Relaxed structures: Tl(0001) on Zr-ended CaZrO3(010) (orthorhombic perovskite structure)

The metal film is strained to fit the substrate, and the learned potential PET-MAD placed it. DFT then relaxed the substrate's upper half and the film's two nearest planes, with the rest of the film rigid.

The interface (16 Ca, 48 O, 24 Tl and 16 Zr atoms), relaxed in r2SCAN+rVV10:
104
Lattice="0 5.7553 0 -11.1295 0 0 0 0 36.4067" pbc="T T F"
O -7.806 2.582 5.5
O -2.242 2.582 5.5
O -6.106 5.46 5.5
O -0.542 5.46 5.5
Ca -8.213 0.357 5.663
Ca -2.648 0.357 5.663
Ca -5.7 3.235 5.663
Ca -0.135 3.235 5.663
O -10.09 1.773 7.01
O -4.525 1.773 7.01
O -9.388 4.651 7.01
O -3.823 4.651 7.01
Zr -11.111 0.017 7.43
Zr -5.546 0.017 7.43
Zr -8.366 2.894 7.43
Zr -2.801 2.894 7.43
O -7.308 1.076 7.862
O -1.744 1.076 7.862
O -6.604 3.954 7.862
O -1.04 3.954 7.862
O -10.53 0.243 9.471
O -4.966 0.243 9.471
Ca -5.633 2.574 9.476
Ca -0.068 2.574 9.476
O -8.947 3.121 9.471
O -3.382 3.121 9.471
Ca -8.279 5.451 9.476
Ca -2.714 5.451 9.476
O -7.251 1.15 11
O -1.686 1.15 11
O -6.661 4.028 11
O -1.097 4.028 11
Zr -8.351 2.876 11.458
Zr -2.786 2.876 11.458
Zr -11.126 5.753 11.459
Zr -5.561 5.753 11.459
O -10.034 1.729 11.929
O -4.469 1.729 11.929
O -9.443 4.607 11.929
O -3.878 4.607 11.929
Ca -8.437 0.301 13.476
Ca -2.875 0.303 13.478
O -7.734 2.639 13.472
O -2.174 2.646 13.476
Ca -11.039 3.179 13.474
Ca -5.476 3.18 13.478
O -6.174 5.523 13.477
O -0.617 5.516 13.471
O -10.002 1.699 14.984
O -4.444 1.707 14.995
O -9.48 4.575 14.984
O -3.905 4.587 14.997
Zr -5.577 0.017 15.461
Zr -0.011 0.016 15.454
Zr -8.34 2.893 15.458
Zr -2.774 2.894 15.458
O -1.681 1.168 15.946
O -6.67 4.045 15.947
O -7.237 1.168 15.966
O -1.116 4.047 15.968
O -10.531 0.226 17.473
O -4.94 0.238 17.496
O -8.942 3.1 17.479
O -3.423 3.118 17.49
Ca -5.72 2.618 17.566
Ca -0.112 2.628 17.594
Ca -8.232 5.502 17.6
Ca -2.644 5.497 17.557
O -7.144 1.304 19.027
O -1.61 1.296 18.996
O -6.745 4.173 19.009
O -1.211 4.183 19.018
Zr -11.035 0.001 19.407
Zr -8.449 2.875 19.424
Zr -2.87 2.868 19.394
Zr -5.486 5.745 19.409
O -10.098 1.809 19.774
O -9.398 4.681 19.773
O -4.485 1.77 19.902
O -3.859 4.651 19.904
Tl -3.017 5.453 22.278
Tl -4.975 2.568 22.378
Tl -1.039 2.565 22.422
Tl -6.858 5.435 22.589
Tl -10.415 5.411 22.696
Tl -8.611 2.537 22.758
Tl -3.038 2.116 25.157
Tl -4.883 4.996 25.175
Tl -1.254 4.98 25.25
Tl -10.536 2.108 25.253
Tl -6.715 2.096 25.289
Tl -8.589 4.981 25.281
Tl -8.621 2.807 27.851
Tl -4.911 2.807 27.851
Tl -1.201 2.807 27.851
Tl -10.476 5.685 27.851
Tl -6.766 5.685 27.851
Tl -3.056 5.685 27.851
Tl -10.476 1.848 30.609
Tl -6.766 1.848 30.609
Tl -3.056 1.848 30.609
Tl -8.621 4.725 30.609
Tl -4.911 4.725 30.609
Tl -1.201 4.725 30.609

The strained film alone (24 Tl atoms), relaxed in r2SCAN+rVV10:
24
Lattice="0 5.7553 0 -11.1295 0 0 0 0 36.4067" pbc="T T F"
Tl -8.62 2.651 22.625
Tl -4.911 2.655 22.572
Tl -1.182 2.663 22.585
Tl -10.449 5.529 22.613
Tl -6.776 5.534 22.606
Tl -3.046 5.534 22.564
Tl -10.477 2.079 25.264
Tl -6.758 2.079 25.267
Tl -3.053 2.083 25.252
Tl -8.617 4.956 25.266
Tl -4.899 4.96 25.253
Tl -1.21 4.958 25.259
Tl -8.621 2.807 27.851
Tl -4.911 2.807 27.851
Tl -1.201 2.807 27.851
Tl -10.476 5.685 27.851
Tl -6.766 5.685 27.851
Tl -3.056 5.685 27.851
Tl -10.476 1.848 30.609
Tl -6.766 1.848 30.609
Tl -3.056 1.848 30.609
Tl -8.621 4.725 30.609
Tl -4.911 4.725 30.609
Tl -1.201 4.725 30.609

The substrate's slab alone (16 Ca, 48 O and 16 Zr atoms), relaxed in r2SCAN+rVV10:
80
Lattice="0 5.7553 0 -11.1295 0 0 0 0 36.4067" pbc="T T F"
O -7.806 2.582 5.5
O -2.242 2.582 5.5
O -6.106 5.46 5.5
O -0.542 5.46 5.5
Ca -8.213 0.357 5.663
Ca -2.648 0.357 5.663
Ca -5.7 3.235 5.663
Ca -0.135 3.235 5.663
O -10.09 1.773 7.01
O -4.525 1.773 7.01
O -9.388 4.651 7.01
O -3.823 4.651 7.01
Zr -11.111 0.017 7.43
Zr -5.546 0.017 7.43
Zr -8.366 2.894 7.43
Zr -2.801 2.894 7.43
O -7.308 1.076 7.862
O -1.744 1.076 7.862
O -6.604 3.954 7.863
O -1.04 3.954 7.863
O -10.53 0.243 9.471
O -4.966 0.243 9.471
Ca -5.633 2.574 9.476
Ca -0.068 2.574 9.476
O -8.947 3.121 9.471
O -3.382 3.121 9.471
Ca -8.279 5.451 9.476
Ca -2.714 5.451 9.476
O -7.251 1.15 11
O -1.686 1.15 11
O -6.661 4.028 11
O -1.097 4.028 11
Zr -8.351 2.876 11.458
Zr -2.786 2.876 11.458
Zr -11.126 5.753 11.459
Zr -5.561 5.753 11.459
O -10.034 1.729 11.929
O -4.469 1.729 11.929
O -9.443 4.607 11.929
O -3.878 4.607 11.929
Ca -8.423 0.3 13.466
Ca -2.859 0.3 13.466
O -7.742 2.635 13.466
O -2.177 2.635 13.466
Ca -11.053 3.178 13.466
Ca -5.488 3.178 13.466
O -6.17 5.513 13.466
O -0.605 5.513 13.466
O -10.001 1.696 14.967
O -4.437 1.696 14.967
O -9.476 4.574 14.966
O -3.911 4.574 14.966
Zr -5.567 0.015 15.444
Zr -0.002 0.015 15.444
Zr -8.345 2.892 15.444
Zr -2.78 2.892 15.444
O -7.23 1.172 15.947
O -1.665 1.172 15.947
O -6.682 4.049 15.948
O -1.117 4.049 15.948
O -10.495 0.221 17.46
O -4.93 0.221 17.46
O -8.982 3.099 17.46
O -3.417 3.099 17.46
Ca -5.721 2.624 17.583
Ca -0.157 2.624 17.583
Ca -8.19 5.502 17.583
Ca -2.625 5.502 17.583
O -7.146 1.303 19.013
O -1.581 1.303 19.013
O -6.766 4.181 19.013
O -1.201 4.181 19.013
Zr -8.476 2.866 19.369
Zr -2.911 2.866 19.369
Zr -11.001 5.743 19.369
Zr -5.436 5.743 19.369
O -10.056 1.756 19.832
O -4.492 1.756 19.832
O -9.42 4.634 19.832
O -3.855 4.634 19.832

The strained film alone (24 Tl atoms), relaxed in r2SCAN+rVV10:
24
Lattice="0 5.7553 0 -11.1295 0 0 0 0 36.4067" pbc="T T F"
Tl -8.57 2.645 22.16
Tl -4.86 2.645 22.16
Tl -1.15 2.645 22.16
Tl -10.425 5.523 22.16
Tl -6.715 5.523 22.16
Tl -3.005 5.523 22.16
Tl -10.423 2.011 24.828
Tl -6.713 2.011 24.828
Tl -3.003 2.011 24.828
Tl -8.568 4.889 24.828
Tl -4.858 4.889 24.828
Tl -1.148 4.889 24.828
Tl -8.567 2.707 27.41
Tl -4.857 2.707 27.41
Tl -1.148 2.707 27.41
Tl -10.422 5.584 27.41
Tl -6.712 5.584 27.41
Tl -3.003 5.584 27.41
Tl -10.422 1.747 30.169
Tl -6.712 1.747 30.169
Tl -3.003 1.747 30.169
Tl -8.567 4.625 30.169
Tl -4.857 4.625 30.169
Tl -1.148 4.625 30.169
